Relaxed structures from a DFT study of the etch step CH3Cl(g) → CH3 (on 1 O) + Cl (on 2 Zn) (CH3Cl breaking its C-Cl bond) on bare amorphous InGaZnO4

They can include metastable forms and reference structures, such as a clean host or a free molecule. Learned potentials proposed many of the starting structures, and made any amorphous part.

A slab (CClGa12H9In12O51Zn12), relaxed in r2SCAN+rVV10 with the first 49 atoms held:
98
Lattice="10.829 0 0 0.3179 10.7511 0 0 0 27.5" pbc="T T F"
H 6.159 1.301 6.038
H 9.985 6.903 6
O 6.706 1.677 6.732
H 1.831 8.44 6.737
O 10.09 6.826 6.95
O 8.868 9.608 7.05
H 6.772 5.285 7.134
O 2.513 8.651 7.381
H 3.297 10.146 7.561
Zn 3.717 7.121 7.902
Zn 6.086 3.032 8.03
O 6.423 4.947 7.963
O 2.601 5.678 8.016
In 7.698 0.346 8.124
Zn 0.766 6.134 8.088
Ga 9.493 8.29 8.071
O 3.888 10.652 8.162
O 5.386 7.717 8.442
O 4.489 2.702 9.114
O 0.259 7.92 9.051
O 1.716 3.176 9.243
Zn 1.709 9.127 9.236
Ga 4.83 9.322 9.173
O 7.258 2.042 9.269
In 2.622 1.39 9.402
H 9.552 5.044 9.396
O 10.501 5.272 9.447
O 6.345 10.305 9.376
O 8.415 7.617 9.45
In 3.377 4.463 9.578
In 6.727 6.307 9.645
O 9.246 10.389 9.787
O 0.994 0.127 9.881
O 3.435 8.629 10.243
In 5.629 1.426 10.6
O 8.09 4.944 10.619
O 4.987 5.459 10.582
Ga 10.218 0.599 10.681
O 9.913 2.411 10.734
Zn 8.079 2.971 10.749
In 10.23 7.105 10.838
In 7.68 9.351 10.783
In 0.573 3.853 10.89
O 3.678 0.929 11.12
O 2.184 5.177 11.183
Zn 4.381 7.154 11.381
O 6.287 7.765 11.385
O 6.467 2.804 11.964
Zn 2.419 8.977 11.968
O 6.557 0.066 12.002
O 0.61 8.418 11.978
O 10.434 5.525 12.191
O 8.83 8.292 12.18
Zn 5.693 4.553 12.285
O 1.5 2.469 12.439
Ga 8.698 5 12.42
O 9.983 0.289 12.523
Ga 2.926 1.268 12.793
O 3.233 7.316 12.917
Ga 7.113 7.509 13.119
Ga 10.209 9.252 13.073
In 2.367 5.399 13.223
O 7.15 5.656 13.159
O 9.03 3.42 13.304
O 2.861 10.266 13.29
In 10.644 2.014 13.638
O 4.256 4.569 13.595
In 6.403 1.164 13.68
O 4.351 1.685 13.9
O 5.782 8.379 14.248
Zn 3.89 8.47 14.366
O 8.348 7.807 14.552
Ga 4.706 3.292 14.842
O 1.22 4.736 14.823
O 10.681 9.584 14.845
O 6.54 2.892 14.93
Ga 8.276 3.39 15.025
Zn 1.872 10.403 15.001
O 1.339 1.493 15.056
O 7.481 10.621 15.207
O 9.37 1.941 15.384
Ga 7.04 8.88 15.523
Zn 9.029 0.092 15.631
O 2.51 8.732 15.675
O 8.853 4.945 15.85
Zn 0.801 8.069 15.826
Ga 8.589 6.807 16.1
In 1.969 3.103 16.19
Ga 10.745 5.046 16.166
O 3.914 3.346 16.432
O 10.442 6.847 16.499
O 7.428 7.877 17
O 0.482 3.829 17.341
H 10.218 1.844 17.642
Cl 9.771 10.348 17.964
C 10.192 1.172 18.496
H 0.356 0.938 18.865
H 9.555 1.555 19.286

A slab (CClGa12H9In12O51Zn12), relaxed in r2SCAN+rVV10 with the first 49 atoms held:
98
Lattice="10.829 0 0 0.3179 10.7511 0 0 0 27.5" pbc="T T F"
H 6.159 1.301 6.038
H 9.985 6.903 6
O 6.706 1.677 6.732
H 1.831 8.44 6.737
O 10.09 6.826 6.95
O 8.868 9.608 7.05
H 6.772 5.285 7.134
O 2.513 8.651 7.381
H 3.297 10.146 7.561
Zn 3.717 7.121 7.902
Zn 6.086 3.032 8.03
O 6.423 4.947 7.963
O 2.601 5.678 8.016
In 7.698 0.346 8.124
Zn 0.766 6.134 8.088
Ga 9.493 8.29 8.071
O 3.888 10.652 8.162
O 5.386 7.717 8.442
O 4.489 2.702 9.114
O 0.259 7.92 9.051
O 1.716 3.176 9.243
Zn 1.709 9.127 9.236
Ga 4.83 9.322 9.173
O 7.258 2.042 9.269
In 2.622 1.39 9.402
H 9.552 5.044 9.396
O 10.501 5.272 9.447
O 6.345 10.305 9.376
O 8.415 7.617 9.45
In 3.377 4.463 9.578
In 6.727 6.307 9.645
O 9.246 10.389 9.787
O 0.994 0.127 9.881
O 3.435 8.629 10.243
In 5.629 1.426 10.6
O 8.09 4.944 10.619
O 4.987 5.459 10.582
Ga 10.218 0.599 10.681
O 9.913 2.411 10.734
Zn 8.079 2.971 10.749
In 10.23 7.105 10.838
In 7.68 9.351 10.783
In 0.573 3.853 10.89
O 3.678 0.929 11.12
O 2.184 5.177 11.183
Zn 4.381 7.154 11.381
O 6.287 7.765 11.385
O 6.467 2.804 11.964
Zn 2.419 8.977 11.968
O 6.558 0.065 12.004
O 0.61 8.415 11.983
O 10.435 5.528 12.192
O 8.83 8.291 12.18
Zn 5.693 4.552 12.285
O 1.502 2.467 12.432
Ga 8.697 5.007 12.417
O 9.986 0.284 12.523
Ga 2.926 1.264 12.795
O 3.234 7.314 12.917
Ga 7.115 7.513 13.119
Ga 10.208 9.249 13.077
In 2.367 5.396 13.224
O 7.149 5.66 13.16
O 9.027 3.423 13.29
O 2.867 10.261 13.292
In 10.645 2.017 13.629
O 4.256 4.566 13.596
In 6.404 1.157 13.687
O 4.353 1.679 13.9
O 5.789 8.388 14.245
Zn 3.897 8.477 14.357
O 8.354 7.809 14.552
Ga 4.701 3.287 14.842
O 1.222 4.728 14.825
O 6.536 2.889 14.934
O 10.683 9.577 14.853
O 1.346 1.488 15.037
Ga 8.272 3.391 15.007
Zn 1.87 10.396 15.004
O 7.489 10.623 15.222
O 9.368 1.946 15.361
Ga 7.046 8.879 15.528
Zn 9.045 0.098 15.634
O 2.514 8.722 15.666
O 8.85 4.94 15.843
Zn 0.813 8.043 15.807
Ga 8.588 6.8 16.095
In 1.961 3.083 16.196
Ga 10.742 5.034 16.16
O 3.906 3.339 16.432
O 10.444 6.838 16.492
O 7.41 7.851 16.993
O 0.466 3.81 17.336
H 10.042 2.116 17.914
Cl 9.832 10.527 17.977
H 8.374 1.778 18.516
C 9.422 1.497 18.56
H 9.786 1.474 19.581

A slab (CClGa12H9In12O51Zn12), relaxed in r2SCAN+rVV10 with the first 49 atoms held:
98
Lattice="10.829 0 0 0.3179 10.7511 0 0 0 27.5" pbc="T T F"
H 6.159 1.301 6.038
H 9.985 6.903 6
O 6.706 1.677 6.732
H 1.831 8.44 6.737
O 10.09 6.826 6.95
O 8.868 9.608 7.05
H 6.772 5.285 7.134
O 2.513 8.651 7.381
H 3.297 10.146 7.561
Zn 3.717 7.121 7.902
Zn 6.086 3.032 8.03
O 6.423 4.947 7.963
O 2.601 5.678 8.016
In 7.698 0.346 8.124
Zn 0.766 6.134 8.088
Ga 9.493 8.29 8.071
O 3.888 10.652 8.162
O 5.386 7.717 8.442
O 4.489 2.702 9.114
O 0.259 7.92 9.051
O 1.716 3.176 9.243
Zn 1.709 9.127 9.236
Ga 4.83 9.322 9.173
O 7.258 2.042 9.269
In 2.622 1.39 9.402
H 9.552 5.044 9.396
O 10.501 5.272 9.447
O 6.345 10.305 9.376
O 8.415 7.617 9.45
In 3.377 4.463 9.578
In 6.727 6.307 9.645
O 9.246 10.389 9.787
O 0.994 0.127 9.881
O 3.435 8.629 10.243
In 5.629 1.426 10.6
O 8.09 4.944 10.619
O 4.987 5.459 10.582
Ga 10.218 0.599 10.681
O 9.913 2.411 10.734
Zn 8.079 2.971 10.749
In 10.23 7.105 10.838
In 7.68 9.351 10.783
In 0.573 3.853 10.89
O 3.678 0.929 11.12
O 2.184 5.177 11.183
Zn 4.381 7.154 11.381
O 6.287 7.765 11.385
O 6.467 2.804 11.964
Zn 2.419 8.977 11.968
O 6.561 0.065 12.007
O 0.611 8.418 11.98
O 10.432 5.528 12.192
O 8.831 8.294 12.181
Zn 5.69 4.55 12.288
O 1.507 2.465 12.425
Ga 8.696 5.002 12.419
O 9.989 0.29 12.523
Ga 2.93 1.264 12.8
O 3.236 7.312 12.918
Ga 7.112 7.509 13.113
Ga 10.21 9.257 13.07
In 2.369 5.39 13.227
O 7.147 5.658 13.159
O 9.025 3.421 13.296
O 2.873 10.257 13.294
In 10.655 2.025 13.63
O 4.257 4.56 13.6
In 6.42 1.17 13.682
O 4.365 1.674 13.897
O 5.789 8.386 14.247
Zn 3.893 8.484 14.351
O 8.348 7.804 14.548
Ga 4.701 3.278 14.849
O 1.217 4.727 14.822
O 10.679 9.577 14.847
O 6.543 2.893 14.934
O 1.369 1.495 15.026
Ga 8.284 3.385 15.025
Zn 1.877 10.403 15.01
O 7.505 10.626 15.229
O 9.388 1.945 15.363
Ga 7.052 8.885 15.512
Zn 9.054 0.103 15.646
O 2.513 8.725 15.668
O 8.86 4.945 15.842
Zn 0.808 8.053 15.793
Ga 8.594 6.795 16.079
In 1.953 3.08 16.222
Ga 10.754 5.042 16.175
O 3.904 3.325 16.434
O 10.443 6.853 16.503
O 7.444 7.879 16.995
O 0.5 3.858 17.369
Cl 10.137 10.726 17.965
H 8.696 8.873 18.392
H 10.403 8.54 18.85
C 9.589 9.258 18.882
H 9.398 9.603 19.893
